Relaxed structures: R-3m NiBr2(0001) on Cmm2 V2MoO8(010)

4 cells of NiBr2(0001) on 3 of V2MoO8(010), with [11-20] along [100]; the film is strained by +0.3% and −4.9% in the plane and +2.5% along its normal. The learned potential PET-MAD placed the film on the substrate, for up to three pairs of terminations. DFT then relaxed up to 6 Å on each side of the interface, with the rest of the substrate held and the rest of the film rigid, and the same atoms of each slab alone.

The interface (24 Br, 9 Mo, 12 Ni, 72 O and 18 V atoms), relaxed in r2SCAN+rVV10:
135
Lattice="3.6542 0 0 0 11.9974 0 0 0 60.48" pbc="T T F"
O 1.704 3.449 7.445
O 1.704 7.449 7.445
O 1.704 11.448 7.445
O 3.588 1.367 7.612
O 3.588 5.366 7.612
O 3.588 9.365 7.612
V 0.068 3.779 7.849
V 0.068 7.778 7.849
V 0.068 11.777 7.849
O 3.653 3.598 9.584
O 3.653 7.597 9.584
O 3.653 11.597 9.584
O 3.568 1.61 11.455
O 1.772 3.528 11.462
Mo 3.525 3.913 11.454
O 3.568 5.609 11.455
O 1.772 7.527 11.462
Mo 3.525 7.912 11.454
O 3.568 9.608 11.455
O 1.772 11.526 11.462
Mo 3.525 11.911 11.454
O 0 3.605 13.32
O 0 7.604 13.32
O 0 11.603 13.32
O 0 1.577 15.045
O 0 5.576 15.045
O 0 9.575 15.045
V 0 3.973 15.053
V 0 7.972 15.053
V 0 11.971 15.053
O 1.827 3.65 15.455
O 1.827 7.649 15.455
O 1.827 11.648 15.455
O 0 3.65 17.032
O 0 7.649 17.032
O 0 11.648 17.032
O 1.827 1.577 17.442
V 1.827 3.973 17.434
O 1.827 5.576 17.442
V 1.827 7.972 17.434
O 1.827 9.575 17.442
V 1.827 11.971 17.434
O 1.827 3.605 19.166
O 1.827 7.604 19.166
O 1.827 11.603 19.166
O 1.827 1.603 21.043
O 0 3.535 21.043
Mo 1.827 3.897 21.043
O 1.827 5.603 21.043
O 0 7.534 21.043
Mo 1.827 7.896 21.043
O 1.827 9.602 21.043
O 0 11.533 21.043
Mo 1.827 11.895 21.043
O 1.827 3.605 22.919
O 1.827 7.604 22.919
O 1.827 11.603 22.919
O 1.827 1.577 24.644
O 1.827 5.576 24.644
O 1.827 9.575 24.644
V 1.827 3.973 24.652
V 1.827 7.972 24.652
V 1.827 11.971 24.652
O 0 3.65 25.054
O 0 7.649 25.054
O 0 11.648 25.054
O 1.827 3.65 26.631
O 1.827 7.649 26.631
O 1.827 11.648 26.631
O 0 1.577 27.041
V 0 3.973 27.033
O 0 5.576 27.041
V 0 7.972 27.033
O 0 9.575 27.041
V 0 11.971 27.033
O 0 3.605 28.765
O 0 7.604 28.765
O 0 11.603 28.765
O 3.532 1.611 30.626
O 1.742 3.509 30.624
Mo 3.474 3.895 30.641
O 3.516 5.596 30.625
O 1.727 7.511 30.609
Mo 3.455 7.89 30.624
O 1.756 11.505 30.6
Mo 3.478 11.907 30.631
O 3.519 9.589 30.671
O 0.007 3.622 32.516
O 3.632 7.529 32.486
O 0.052 11.641 32.481
V 3.529 7.793 34.206
V 0.178 11.723 34.231
V 3.58 3.788 34.268
O 3.64 9.393 34.361
O 0.047 5.373 34.528
O 0.069 1.298 34.56
O 1.947 3.431 34.647
O 1.896 7.474 34.629
O 1.804 11.356 34.609
Br 0.138 3.331 37.641
Br 1.968 0.336 37.683
Br 1.962 6.32 37.675
Br 0.139 9.324 37.672
Ni 1.966 2.352 39.107
Ni 0.134 5.349 39.115
Ni 1.964 8.341 39.123
Ni 0.139 11.348 39.13
Br 0.138 1.38 40.565
Br 1.962 4.364 40.562
Br 0.136 7.364 40.575
Br 1.965 10.365 40.576
Br 1.961 2.308 43.855
Br 0.134 5.308 43.855
Br 1.961 8.307 43.855
Br 0.134 11.306 43.855
Ni 0.134 1.308 45.31
Ni 1.961 4.308 45.31
Ni 0.134 7.307 45.31
Ni 1.961 10.306 45.31
Br 1.961 0.309 46.765
Br 0.134 3.308 46.765
Br 1.961 6.307 46.765
Br 0.134 9.307 46.765
Br 0.134 1.308 50.081
Br 1.961 4.308 50.081
Br 0.134 7.307 50.081
Br 1.961 10.306 50.081
Ni 1.961 0.309 51.536
Ni 0.134 3.308 51.536
Ni 1.961 6.307 51.536
Ni 0.134 9.307 51.536
Br 1.961 2.308 52.991
Br 0.134 5.308 52.991
Br 1.961 8.307 52.991
Br 0.134 11.306 52.991

The strained slab of R-3m NiBr2(0001) alone (24 Br and 12 Ni atoms), relaxed in r2SCAN+rVV10:
36
Lattice="3.6542 0 0 0 11.9974 0 0 0 28.8" pbc="T T F"
Br 1.96 0.336 6.725
Br 0.133 3.335 6.725
Br 1.96 6.335 6.725
Br 0.133 9.334 6.725
Ni 1.96 2.348 8.177
Ni 0.132 5.347 8.177
Ni 1.96 8.347 8.177
Ni 0.132 11.346 8.177
Br 0.132 1.361 9.629
Br 1.96 4.36 9.629
Br 0.132 7.36 9.629
Br 1.96 10.359 9.629
Br 1.96 2.346 12.945
Br 0.133 5.346 12.945
Br 1.96 8.345 12.945
Br 0.133 11.345 12.945
Ni 0.133 1.347 14.4
Ni 1.96 4.346 14.4
Ni 0.133 7.345 14.4
Ni 1.96 10.345 14.4
Br 1.96 0.347 15.855
Br 0.133 3.346 15.855
Br 1.96 6.346 15.855
Br 0.133 9.345 15.855
Br 0.133 1.347 19.17
Br 1.96 4.346 19.17
Br 0.133 7.345 19.17
Br 1.96 10.345 19.17
Ni 1.96 0.347 20.625
Ni 0.133 3.346 20.625
Ni 1.96 6.346 20.625
Ni 0.133 9.345 20.625
Br 1.96 2.346 22.08
Br 0.133 5.346 22.08
Br 1.96 8.345 22.08
Br 0.133 11.345 22.08
